Relaxed structures from a DFT study of interstitial F at the 1/2⟨110⟩ 60° dislocation in Cu (Fm-3m)

They can include metastable forms and reference structures, such as a clean host or a free molecule. Learned potentials proposed many of the starting structures, and made any amorphous part.

The defect in the dipole's cell (Cu630F), relaxed in PBEsol with the first 432 atoms held:
631
Lattice="38.3183 0 -0.6299 1.134 24.7042 0.6525 0 0 7.559" pbc="T T T"
Cu 18.339 0.992 -0.262
Cu 37.302 9.267 -0.253
Cu 19.851 2.97 -0.183
Cu 25.798 4.902 -0.086
Cu 21.376 4.965 -0.121
Cu 16.905 5.121 -0.135
Cu 22.924 6.986 -0.073
Cu 27.272 6.958 -0.053
Cu 31.613 7.018 -0.056
Cu 18.603 7.118 -0.092
Cu 35.933 7.139 -0.117
Cu 33.022 9.123 -0.106
Cu 37.722 3.107 0.033
Cu 30.205 4.933 -0.049
Cu 34.618 5.036 -0.019
Cu 24.434 9.028 -0.037
Cu 28.729 9.04 -0.048
Cu 20.152 9.137 -0.045
Cu 21.645 11.161 -0.004
Cu 20.353 15.375 0.083
Cu 1.882 7.311 0.271
Cu 2.519 1.179 0.718
Cu 0.779 5.183 0.729
Cu 3.948 3.23 0.837
Cu 7.054 1.239 0.867
Cu 38.01 13.446 0.908
Cu 20.588 0.906 1.011
Cu 16.083 1.089 0.986
Cu 11.574 1.232 0.953
Cu 8.514 3.272 1.002
Cu 5.376 5.264 1.049
Cu 36.582 11.314 0.997
Cu 22.087 2.905 1.091
Cu 17.604 3.058 1.067
Cu 13.071 3.241 1.051
Cu 19.151 5.034 1.129
Cu 14.624 5.216 1.125
Cu 9.965 5.306 1.124
Cu 38.073 7.225 1.056
Cu 35.164 9.186 1.094
Cu 23.59 4.921 1.154
Cu 28.002 4.907 1.194
Cu 32.408 4.977 1.225
Cu 20.756 7.04 1.176
Cu 25.098 6.959 1.198
Cu 29.444 6.98 1.209
Cu 33.777 7.071 1.185
Cu 16.478 7.215 1.163
Cu 8.213 7.37 1.197
Cu 12.332 7.409 1.169
Cu 26.582 9.021 1.222
Cu 22.288 9.067 1.22
Cu 30.876 9.075 1.191
Cu 18.027 9.23 1.212
Cu 13.807 9.441 1.219
Cu 9.595 9.493 1.25
Cu 35.471 3.026 1.258
Cu 36.843 5.107 1.274
Cu 5.38 9.435 1.33
Cu 23.778 11.107 1.253
Cu 19.519 11.247 1.256
Cu 6.79 11.538 1.327
Cu 15.279 11.455 1.26
Cu 11.032 11.574 1.276
Cu 20.992 13.262 1.296
Cu 16.753 13.47 1.3
Cu 8.23 13.638 1.325
Cu 12.496 13.624 1.302
Cu 18.243 15.485 1.344
Cu 9.696 15.72 1.333
Cu 13.987 15.659 1.337
Cu 6.839 17.767 1.347
Cu 3.883 19.775 1.335
Cu 2.234 23.81 1.326
Cu 4.005 7.338 1.35
Cu 2.533 11.462 1.442
Cu 3.964 13.57 1.393
Cu 1.111 15.571 1.445
Cu 5.401 15.675 1.358
Cu 19.789 17.499 1.393
Cu 2.503 17.683 1.365
Cu 15.524 17.684 1.382
Cu 11.186 17.778 1.36
Cu 17.148 19.687 1.429
Cu 8.288 19.837 1.367
Cu 12.703 19.811 1.406
Cu 5.296 21.849 1.355
Cu 9.753 21.882 1.421
Cu 6.732 23.905 1.412
Cu 1.119 9.351 1.524
Cu 18.7 21.659 1.49
Cu 14.21 21.822 1.469
Cu 15.713 23.815 1.548
Cu 11.227 23.913 1.505
Cu 20.22 23.628 1.573
Cu 0.26 1.11 1.93
Cu 1.669 3.186 1.986
Cu 4.785 1.219 2.052
Cu 9.318 1.248 2.18
Cu 13.827 1.177 2.232
Cu 6.231 3.251 2.2
Cu 3.078 5.236 2.17
Cu 38.716 11.397 2.162
Cu 18.339 0.992 2.257
Cu 19.851 2.97 2.336
Cu 15.343 3.156 2.32
Cu 10.794 3.279 2.294
Cu 37.302 9.267 2.267
Cu 25.798 4.902 2.434
Cu 21.376 4.965 2.399
Cu 16.905 5.121 2.384
Cu 7.662 5.286 2.365
Cu 12.299 5.29 2.387
Cu 22.924 6.986 2.447
Cu 18.603 7.118 2.427
Cu 35.933 7.139 2.403
Cu 14.389 7.326 2.424
Cu 10.282 7.41 2.438
Cu 33.022 9.123 2.414
Cu 30.205 4.933 2.47
Cu 34.618 5.036 2.501
Cu 27.272 6.958 2.466
Cu 31.613 7.018 2.463
Cu 6.117 7.343 2.503
Cu 24.434 9.028 2.483
Cu 28.729 9.04 2.472
Cu 20.152 9.137 2.475
Cu 15.915 9.339 2.473
Cu 7.49 9.461 2.54
Cu 11.7 9.499 2.49
Cu 21.645 11.161 2.515
Cu 17.398 11.351 2.517
Cu 13.156 11.537 2.525
Cu 37.722 3.107 2.552
Cu 4.665 11.505 2.634
Cu 8.911 11.566 2.556
Cu 18.872 13.364 2.558
Cu 6.098 13.609 2.611
Cu 10.362 13.648 2.569
Cu 14.627 13.561 2.56
Cu 20.353 15.375 2.603
Cu 16.121 15.583 2.602
Cu 7.548 15.706 2.6
Cu 11.843 15.705 2.593
Cu 4.669 17.732 2.61
Cu 13.359 17.744 2.632
Cu 9.011 17.784 2.611
Cu 1.675 19.72 2.579
Cu 6.086 19.815 2.609
Cu 10.493 19.836 2.647
Cu 3.066 21.799 2.589
Cu 7.524 21.876 2.647
Cu 4.482 23.87 2.623
Cu 3.256 9.406 2.669
Cu 1.828 13.517 2.715
Cu 3.254 15.63 2.651
Cu 17.672 17.601 2.65
Cu 19.401 19.596 2.692
Cu 14.919 19.76 2.68
Cu 16.449 21.751 2.742
Cu 11.98 21.866 2.709
Cu 8.982 23.918 2.724
Cu 1.882 7.311 2.79
Cu 17.964 23.725 2.821
Cu 13.468 23.881 2.791
Cu 2.519 1.179 3.238
Cu 0.779 5.183 3.249
Cu 7.054 1.239 3.387
Cu 3.948 3.23 3.357
Cu 38.01 13.446 3.427
Cu 20.588 0.906 3.531
Cu 16.083 1.089 3.505
Cu 11.574 1.232 3.472
Cu 8.514 3.272 3.521
Cu 36.582 11.314 3.517
Cu 22.087 2.905 3.61
Cu 17.604 3.058 3.587
Cu 13.071 3.241 3.571
Cu 19.151 5.034 3.649
Cu 14.624 5.216 3.644
Cu 5.376 5.264 3.569
Cu 9.965 5.306 3.644
Cu 38.073 7.225 3.576
Cu 35.164 9.186 3.614
Cu 23.59 4.921 3.674
Cu 28.002 4.907 3.713
Cu 32.408 4.977 3.744
Cu 20.756 7.04 3.696
Cu 25.098 6.959 3.718
Cu 29.444 6.98 3.729
Cu 33.777 7.071 3.705
Cu 16.478 7.215 3.683
Cu 8.213 7.37 3.717
Cu 12.332 7.409 3.689
Cu 26.582 9.021 3.741
Cu 22.288 9.067 3.739
Cu 30.876 9.075 3.711
Cu 18.027 9.23 3.732
Cu 13.807 9.441 3.739
Cu 35.471 3.026 3.777
Cu 36.843 5.107 3.793
Cu 5.38 9.435 3.849
Cu 9.595 9.493 3.769
Cu 23.778 11.107 3.772
Cu 19.519 11.247 3.776
Cu 6.79 11.538 3.847
Cu 15.279 11.455 3.779
Cu 11.032 11.574 3.796
Cu 20.992 13.262 3.816
Cu 16.753 13.47 3.819
Cu 8.23 13.638 3.844
Cu 12.496 13.624 3.822
Cu 2.234 23.81 3.846
Cu 4.005 7.338 3.87
Cu 3.964 13.57 3.913
Cu 18.243 15.485 3.864
Cu 5.401 15.675 3.878
Cu 9.696 15.72 3.853
Cu 13.987 15.659 3.857
Cu 19.789 17.499 3.913
Cu 2.503 17.683 3.885
Cu 15.524 17.684 3.902
Cu 6.839 17.767 3.866
Cu 11.186 17.778 3.88
Cu 17.148 19.687 3.948
Cu 3.883 19.775 3.854
Cu 8.288 19.837 3.887
Cu 12.703 19.811 3.925
Cu 5.296 21.849 3.875
Cu 9.753 21.882 3.941
Cu 6.732 23.905 3.932
Cu 1.119 9.351 4.043
Cu 2.533 11.462 3.961
Cu 1.111 15.571 3.965
Cu 18.7 21.659 4.01
Cu 14.21 21.822 3.989
Cu 11.227 23.913 4.024
Cu 20.22 23.628 4.093
Cu 15.713 23.815 4.068
Cu 0.26 1.11 4.449
Cu 1.669 3.186 4.505
Cu 4.785 1.219 4.571
Cu 9.318 1.248 4.7
Cu 6.231 3.251 4.719
Cu 3.078 5.236 4.69
Cu 38.716 11.397 4.681
Cu 18.339 0.992 4.777
Cu 13.827 1.177 4.751
Cu 15.343 3.156 4.84
Cu 10.794 3.279 4.814
Cu 37.302 9.267 4.786
Cu 19.851 2.97 4.856
Cu 21.376 4.965 4.919
Cu 16.905 5.121 4.904
Cu 7.662 5.286 4.885
Cu 12.299 5.29 4.907
Cu 18.603 7.118 4.947
Cu 35.933 7.139 4.922
Cu 14.389 7.326 4.943
Cu 33.022 9.123 4.934
Cu 25.798 4.902 4.953
Cu 30.205 4.933 4.99
Cu 34.618 5.036 5.02
Cu 22.924 6.986 4.966
Cu 27.272 6.958 4.986
Cu 31.613 7.018 4.983
Cu 6.117 7.343 5.022
Cu 10.282 7.41 4.958
Cu 24.434 9.028 5.003
Cu 28.729 9.04 4.992
Cu 20.152 9.137 4.994
Cu 15.915 9.339 4.992
Cu 11.7 9.499 5.01
Cu 21.645 11.161 5.035
Cu 17.398 11.351 5.037
Cu 13.156 11.537 5.045
Cu 37.722 3.107 5.072
Cu 7.49 9.461 5.06
Cu 8.911 11.566 5.076
Cu 18.872 13.364 5.078
Cu 6.098 13.609 5.131
Cu 10.362 13.648 5.089
Cu 14.627 13.561 5.08
Cu 20.353 15.375 5.122
Cu 16.121 15.583 5.122
Cu 7.548 15.706 5.12
Cu 11.843 15.705 5.113
Cu 4.669 17.732 5.129
Cu 9.011 17.784 5.13
Cu 1.675 19.72 5.099
Cu 6.086 19.815 5.129
Cu 3.066 21.799 5.109
Cu 4.482 23.87 5.142
Cu 3.256 9.406 5.188
Cu 4.665 11.505 5.153
Cu 1.828 13.517 5.234
Cu 3.254 15.63 5.17
Cu 17.672 17.601 5.17
Cu 13.359 17.744 5.151
Cu 19.401 19.596 5.211
Cu 10.493 19.836 5.167
Cu 14.919 19.76 5.199
Cu 7.524 21.876 5.167
Cu 11.98 21.866 5.229
Cu 8.982 23.918 5.244
Cu 1.882 7.311 5.31
Cu 16.449 21.751 5.262
Cu 17.964 23.725 5.341
Cu 13.468 23.881 5.311
Cu 2.519 1.179 5.758
Cu 0.779 5.183 5.768
Cu 7.054 1.239 5.907
Cu 3.948 3.23 5.877
Cu 38.01 13.446 5.947
Cu 16.083 1.089 6.025
Cu 11.574 1.232 5.992
Cu 8.514 3.272 6.041
Cu 36.582 11.314 6.036
Cu 20.588 0.906 6.05
Cu 22.087 2.905 6.13
Cu 17.604 3.058 6.107
Cu 13.071 3.241 6.09
Cu 5.376 5.264 6.088
Cu 38.073 7.225 6.096
Cu 35.164 9.186 6.133
Cu 23.59 4.921 6.194
Cu 28.002 4.907 6.233
Cu 19.151 5.034 6.168
Cu 14.624 5.216 6.164
Cu 9.965 5.306 6.164
Cu 20.756 7.04 6.215
Cu 25.098 6.959 6.237
Cu 29.444 6.98 6.249
Cu 33.777 7.071 6.224
Cu 16.478 7.215 6.202
Cu 8.213 7.37 6.236
Cu 12.332 7.409 6.209
Cu 30.876 9.075 6.231
Cu 35.471 3.026 6.297
Cu 32.408 4.977 6.264
Cu 36.843 5.107 6.313
Cu 26.582 9.021 6.261
Cu 22.288 9.067 6.259
Cu 18.027 9.23 6.251
Cu 13.807 9.441 6.258
Cu 9.595 9.493 6.289
Cu 23.778 11.107 6.292
Cu 19.519 11.247 6.296
Cu 15.279 11.455 6.299
Cu 11.032 11.574 6.316
Cu 20.992 13.262 6.335
Cu 16.753 13.47 6.339
Cu 12.496 13.624 6.342
Cu 4.005 7.338 6.389
Cu 5.38 9.435 6.369
Cu 6.79 11.538 6.367
Cu 3.964 13.57 6.433
Cu 8.23 13.638 6.364
Cu 18.243 15.485 6.384
Cu 5.401 15.675 6.397
Cu 9.696 15.72 6.373
Cu 13.987 15.659 6.377
Cu 19.789 17.499 6.433
Cu 2.503 17.683 6.404
Cu 15.524 17.684 6.422
Cu 6.839 17.767 6.386
Cu 11.186 17.778 6.4
Cu 3.883 19.775 6.374
Cu 8.288 19.837 6.406
Cu 12.703 19.811 6.445
Cu 5.296 21.849 6.395
Cu 2.234 23.81 6.365
Cu 2.533 11.462 6.481
Cu 1.111 15.571 6.484
Cu 17.148 19.687 6.468
Cu 18.7 21.659 6.53
Cu 14.21 21.822 6.509
Cu 9.753 21.882 6.461
Cu 6.732 23.905 6.452
Cu 11.227 23.913 6.544
Cu 1.119 9.351 6.563
Cu 20.22 23.628 6.614
Cu 15.713 23.815 6.588
Cu 0.26 1.11 6.969
Cu 1.669 3.186 7.025
Cu 4.785 1.219 7.091
Cu 9.318 1.248 7.22
Cu 6.231 3.251 7.239
Cu 3.078 5.236 7.209
Cu 38.716 11.397 7.201
Cu 13.827 1.177 7.271
Cu 10.794 3.279 7.334
Cu 15.343 3.156 7.359
Cu 7.662 5.286 7.405
Cu 12.299 5.29 7.426
Cu 6.117 7.343 7.542
Cu 14.389 7.326 7.463
Cu 10.282 7.41 7.478
Cu 15.915 9.339 7.512
Cu 11.7 9.499 7.53
Cu 7.49 9.461 7.58
Cu 17.398 11.351 7.556
Cu 13.156 11.537 7.565
Cu 8.911 11.566 7.595
Cu 18.872 13.364 7.599
Cu 10.362 13.648 7.61
Cu 14.627 13.561 7.599
Cu 16.121 15.583 7.641
Cu 7.548 15.706 7.64
Cu 11.843 15.705 7.633
Cu 4.669 17.732 7.649
Cu 1.675 19.72 7.619
Cu 6.086 19.815 7.648
Cu 3.066 21.799 7.628
Cu 3.256 9.406 7.708
Cu 4.665 11.505 7.673
Cu 6.098 13.609 7.651
Cu 3.254 15.63 7.69
Cu 17.672 17.601 7.689
Cu 13.359 17.744 7.671
Cu 9.011 17.784 7.651
Cu 19.401 19.596 7.732
Cu 10.493 19.836 7.686
Cu 14.919 19.76 7.72
Cu 7.524 21.876 7.688
Cu 11.98 21.866 7.75
Cu 4.482 23.87 7.662
Cu 1.828 13.517 7.754
Cu 16.449 21.751 7.781
Cu 8.982 23.918 7.763
Cu 13.468 23.881 7.83
Cu 17.964 23.725 7.86
Cu 22.831 0.858 -0.229
Cu 34.451 11.235 -0.182
Cu 27.318 0.813 -0.131
Cu 24.319 2.87 -0.141
Cu 28.772 2.864 -0.072
Cu 30.182 11.122 -0.065
Cu 31.618 13.22 -0.101
Cu 31.821 0.894 -0.041
Cu 36.327 1.035 0.008
Cu 33.231 2.961 -0.024
Cu 25.91 11.083 -0.016
Cu 27.361 13.146 -0.008
Cu 23.113 13.197 0.029
Cu 28.782 15.215 -0.003
Cu 24.571 15.245 0.062
Cu 26.034 17.326 0.113
Cu 21.891 17.401 0.133
Cu 27.924 19.332 0.172
Cu 23.828 19.452 0.177
Cu 25.455 21.467 0.261
Cu 22.468 23.561 0.327
Cu 26.968 23.486 0.399
F 29.864 19.566 0.496
Cu 30.117 21.613 0.461
Cu 33.381 19.514 0.592
Cu 34.691 21.597 0.635
Cu 31.552 23.548 0.575
Cu 36.064 23.669 0.648
Cu 37.801 19.656 0.688
Cu 39.161 21.739 0.679
Cu 36.521 17.546 0.826
Cu 35.163 15.415 0.975
Cu 25.073 0.824 1.07
Cu 32.318 11.173 1.147
Cu 33.752 13.284 1.08
Cu 32.281 17.352 1.053
Cu 29.564 0.831 1.185
Cu 34.073 0.961 1.245
Cu 26.547 2.854 1.154
Cu 30.997 2.901 1.215
Cu 28.046 11.09 1.226
Cu 29.49 13.171 1.216
Cu 30.904 15.272 1.195
Cu 25.233 13.152 1.274
Cu 26.67 15.204 1.296
Cu 22.464 15.293 1.336
Cu 23.966 17.337 1.387
Cu 28.084 17.252 1.355
Cu 21.611 19.511 1.437
Cu 25.995 19.425 1.503
Cu 23.194 21.508 1.51
Cu 27.702 21.446 1.586
Cu 24.714 23.514 1.608
Cu 32.437 21.549 1.842
Cu 29.226 23.483 1.762
Cu 31.318 19.417 1.933
Cu 35.598 19.588 1.926
Cu 36.93 21.67 1.922
Cu 33.811 23.601 1.881
Cu 38.311 23.744 1.931
Cu 38.665 17.618 2.029
Cu 37.295 15.496 2.142
Cu 35.883 13.363 2.248
Cu 34.389 17.464 2.179
Cu 22.829 0.862 2.289
Cu 34.452 11.234 2.337
Cu 33.035 15.337 2.345
Cu 27.315 0.81 2.388
Cu 24.318 2.873 2.377
Cu 28.772 2.861 2.449
Cu 31.619 13.23 2.419
Cu 31.811 0.879 2.479
Cu 36.324 1.033 2.529
Cu 33.227 2.956 2.496
Cu 25.911 11.083 2.503
Cu 30.183 11.124 2.455
Cu 27.363 13.149 2.513
Cu 23.112 13.193 2.549
Cu 28.792 15.224 2.524
Cu 30.151 17.349 2.526
Cu 24.568 15.231 2.581
Cu 26.018 17.288 2.636
Cu 21.888 17.401 2.652
Cu 23.837 19.451 2.715
Cu 28.531 19.417 2.754
Cu 25.436 21.475 2.801
Cu 20.942 21.577 2.76
Cu 22.465 23.565 2.845
Cu 26.961 23.489 2.923
Cu 30.068 21.454 2.976
Cu 31.517 23.505 3.098
Cu 33.398 19.527 3.154
Cu 37.803 19.656 3.208
Cu 34.687 21.6 3.159
Cu 39.162 21.74 3.198
Cu 36.058 23.667 3.169
Cu 36.522 17.543 3.342
Cu 35.168 15.409 3.488
Cu 25.069 0.833 3.588
Cu 33.754 13.281 3.595
Cu 32.261 17.417 3.591
Cu 29.564 0.821 3.703
Cu 26.547 2.854 3.673
Cu 30.996 2.895 3.734
Cu 28.047 11.093 3.746
Cu 32.318 11.174 3.665
Cu 29.492 13.178 3.736
Cu 30.91 15.286 3.714
Cu 34.059 0.948 3.765
Cu 25.236 13.153 3.795
Cu 26.678 15.212 3.818
Cu 22.462 15.289 3.856
Cu 23.956 17.325 3.903
Cu 28.075 17.317 3.86
Cu 26.218 19.425 3.957
Cu 21.609 19.511 3.957
Cu 23.179 21.517 4.029
Cu 27.756 21.452 4.091
Cu 24.707 23.526 4.127
Cu 30.886 19.47 4.218
Cu 29.239 23.48 4.269
Cu 35.601 19.582 4.444
Cu 32.369 21.477 4.367
Cu 36.933 21.669 4.441
Cu 33.776 23.569 4.401
Cu 38.31 23.743 4.45
Cu 38.664 17.618 4.549
Cu 37.294 15.497 4.663
Cu 34.398 17.446 4.688
Cu 22.83 0.86 4.812
Cu 35.882 13.364 4.769
Cu 33.041 15.326 4.847
Cu 27.317 0.817 4.906
Cu 24.318 2.872 4.899
Cu 34.452 11.233 4.857
Cu 31.621 13.221 4.936
Cu 31.809 0.874 4.999
Cu 36.322 1.032 5.047
Cu 28.773 2.863 4.966
Cu 33.227 2.955 5.015
Cu 25.91 11.083 5.023
Cu 30.183 11.124 4.974
Cu 27.362 13.15 5.032
Cu 28.788 15.232 5.035
Cu 23.112 13.192 5.069
Cu 24.568 15.23 5.101
Cu 26.01 17.291 5.139
Cu 30.152 17.354 5.05
Cu 21.889 17.401 5.172
Cu 23.849 19.454 5.199
Cu 28.525 19.419 5.254
Cu 25.446 21.487 5.285
Cu 20.943 21.577 5.282
Cu 26.964 23.5 5.429
Cu 22.464 23.564 5.369
Cu 30.053 21.452 5.499
Cu 33.4 19.495 5.63
Cu 31.511 23.497 5.617
Cu 37.803 19.655 5.726
Cu 34.682 21.589 5.67
Cu 39.162 21.739 5.719
Cu 36.055 23.663 5.686
Cu 36.521 17.543 5.864
Cu 35.163 15.411 6.01
Cu 25.074 0.826 6.11
Cu 33.752 13.281 6.114
Cu 32.297 17.326 6.098
Cu 29.564 0.833 6.22
Cu 26.547 2.855 6.193
Cu 32.317 11.171 6.186
Cu 30.909 15.257 6.218
Cu 34.071 0.957 6.284
Cu 30.997 2.901 6.252
Cu 28.046 11.09 6.265
Cu 25.235 13.153 6.315
Cu 29.489 13.172 6.254
Cu 26.67 15.208 6.337
Cu 22.464 15.293 6.376
Cu 23.965 17.339 6.424
Cu 28.071 17.279 6.358
Cu 26.003 19.423 6.416
Cu 21.614 19.511 6.473
Cu 23.197 21.51 6.545
Cu 31.214 19.418 6.565
Cu 27.715 21.467 6.591
Cu 24.715 23.516 6.649
Cu 29.225 23.493 6.775
Cu 32.425 21.522 6.882
Cu 33.805 23.591 6.918
Cu 35.601 19.584 6.966
Cu 36.929 21.669 6.96
Cu 38.311 23.743 6.968
Cu 38.665 17.618 7.069
Cu 37.293 15.497 7.183
Cu 34.398 17.454 7.218
Cu 35.88 13.365 7.289
Cu 33.039 15.314 7.379
Cu 30.168 17.267 7.521
Cu 20.948 21.575 7.799
